Relaxed surfaces of SrZnBi4O12 (P21/m)

Miller indices refer to the conventional cell with roughly a = 5.5 Å, b = 9.6 Å, c = 10.1 Å, beta = 99.5°. A slab's termination, or an adsorbate's site, needn't be the most stable one. Unless it was free, the lattice is the bulk crystal's, which may come from another functional.

A (001) slab (16 Bi, 48 O, 4 Sr and 4 Zn atoms), relaxed in r2SCAN+rVV10:
72
Lattice="5.5581 0 0 0 9.6805 0 0 0 33.9239" pbc="T T F"
O 4.164 0.564 8.155
O 1.705 2.42 8.191
O 4.164 4.276 8.155
O 1.444 5.618 8.208
Zn 2.415 7.26 8.184
O 4.321 7.26 8.21
O 1.444 8.903 8.208
Bi 2.45 0.839 9.304
Bi 2.45 4.001 9.304
Bi 5.176 5.622 9.329
Bi 5.176 8.898 9.329
O 0.398 7.26 10.41
O 0.697 0.606 10.469
O 3.155 2.42 10.53
O 0.697 4.234 10.469
O 3.408 5.513 10.482
O 3.408 9.008 10.482
Sr 5.24 2.42 11.941
Sr 2.404 7.26 12.03
O 4.165 0.619 13.399
O 4.165 4.221 13.399
O 4.537 7.26 13.425
O 1.719 2.42 13.518
O 1.392 5.459 13.495
O 1.392 9.061 13.495
Bi 2.459 0.801 14.639
Bi 2.459 4.039 14.639
Bi 5.184 5.632 14.597
Bi 5.184 8.889 14.597
O 0.616 0.773 15.711
O 3.338 2.42 15.724
O 0.616 4.067 15.711
O 3.482 5.442 15.768
O 0.385 7.26 15.75
O 3.482 9.079 15.768
Zn 5.215 2.42 16.263
Zn 0.705 7.26 17.661
O 2.437 0.602 18.156
O 5.534 2.42 18.173
O 2.437 4.239 18.156
O 5.304 5.613 18.213
O 2.581 7.26 18.2
O 5.304 8.907 18.213
Bi 0.736 0.791 19.327
Bi 0.736 4.049 19.327
Bi 3.461 5.642 19.284
Bi 3.461 8.879 19.284
O 4.527 0.619 20.429
O 4.527 4.221 20.429
O 4.201 7.26 20.406
O 1.382 2.42 20.499
O 1.754 5.459 20.525
O 1.754 9.062 20.525
Sr 3.515 2.42 21.893
Sr 0.68 7.26 21.983
O 2.512 0.673 23.441
O 2.512 4.167 23.441
O 2.764 7.26 23.394
O 5.521 2.42 23.514
O 5.223 5.447 23.455
O 5.223 9.074 23.455
Bi 0.744 0.782 24.595
Bi 0.744 4.058 24.595
Bi 3.47 5.679 24.62
Bi 3.47 8.841 24.62
O 4.475 0.778 25.716
O 1.598 2.42 25.714
Zn 3.505 2.42 25.74
O 4.475 4.062 25.716
O 4.215 7.26 25.733
O 1.756 5.405 25.769
O 1.756 9.116 25.769

A (001) slab (24 Bi, 72 O, 6 Sr and 6 Zn atoms), relaxed in r2SCAN+rVV10 with the first 38 atoms held:
108
Lattice="5.5581 0 0 0 9.6805 0 0 0 43.8848" pbc="T T F"
Zn 5.212 2.42 16.263
Zn 0.707 7.26 17.661
O 2.435 0.603 18.156
O 5.531 2.42 18.174
O 2.435 4.238 18.156
O 5.304 5.614 18.213
O 2.585 7.26 18.195
O 5.304 8.907 18.213
Bi 0.733 0.792 19.329
Bi 0.733 4.048 19.329
Bi 3.461 5.641 19.282
Bi 3.461 8.88 19.282
O 4.524 0.62 20.432
O 4.524 4.22 20.432
O 4.197 7.26 20.409
O 1.387 2.42 20.495
O 1.75 5.468 20.517
O 1.75 9.052 20.517
Sr 3.5 2.42 21.917
Sr 0.687 7.26 21.968
O 2.437 0.628 23.368
O 2.437 4.212 23.368
O 2.8 7.26 23.39
O 5.549 2.42 23.476
O 5.221 5.46 23.453
O 5.221 9.06 23.453
Bi 0.727 0.801 24.603
Bi 0.727 4.04 24.603
Bi 3.454 5.633 24.556
Bi 3.454 8.888 24.556
O 4.441 0.774 25.672
O 1.602 2.42 25.689
O 4.441 4.066 25.672
O 1.752 5.443 25.728
O 4.214 7.26 25.711
O 1.752 9.078 25.728
Zn 3.48 2.42 26.224
Zn 4.533 7.26 27.622
O 4.164 0.564 8.155
O 1.705 2.42 8.191
O 4.164 4.276 8.155
O 1.444 5.618 8.208
Zn 2.415 7.26 8.184
O 4.321 7.26 8.21
O 1.444 8.903 8.208
Bi 2.45 0.839 9.304
Bi 2.45 4.001 9.304
Bi 5.176 5.622 9.329
Bi 5.176 8.898 9.329
O 0.398 7.26 10.41
O 0.697 0.606 10.469
O 3.155 2.42 10.53
O 0.697 4.234 10.469
O 3.408 5.513 10.482
O 3.408 9.008 10.482
Sr 5.24 2.42 11.941
Sr 2.404 7.26 12.03
O 4.165 0.619 13.399
O 4.165 4.221 13.399
O 4.537 7.26 13.425
O 1.719 2.42 13.518
O 1.392 5.459 13.495
O 1.392 9.061 13.495
Bi 2.459 0.801 14.639
Bi 2.459 4.039 14.639
Bi 5.184 5.632 14.597
Bi 5.184 8.889 14.597
O 0.616 0.773 15.711
O 3.338 2.42 15.724
O 0.616 4.067 15.711
O 3.482 5.442 15.768
O 0.385 7.26 15.75
O 3.482 9.079 15.768
O 0.705 0.602 28.117
O 3.802 2.42 28.134
O 0.705 4.239 28.117
O 3.572 5.613 28.174
O 0.849 7.26 28.161
O 3.572 8.907 28.174
Bi 1.729 5.642 29.245
Bi 1.729 8.879 29.245
Bi 4.561 0.791 29.288
Bi 4.561 4.049 29.288
O 2.795 0.619 30.39
O 2.795 4.221 30.39
O 2.468 7.26 30.367
O 5.208 2.42 30.46
O 0.022 5.459 30.486
O 0.022 9.062 30.486
Sr 1.783 2.42 31.854
Sr 4.506 7.26 31.944
O 0.779 0.673 33.402
O 0.779 4.167 33.402
O 3.491 5.447 33.416
O 1.032 7.26 33.355
O 3.491 9.074 33.416
O 3.789 2.42 33.475
Bi 4.569 0.782 34.556
Bi 4.569 4.058 34.556
Bi 1.737 5.679 34.581
Bi 1.737 8.841 34.581
O 2.743 0.778 35.677
Zn 1.773 2.42 35.7
O 5.424 2.42 35.675
O 2.743 4.062 35.677
O 0.024 5.405 35.73
O 2.483 7.26 35.694
O 0.024 9.116 35.73
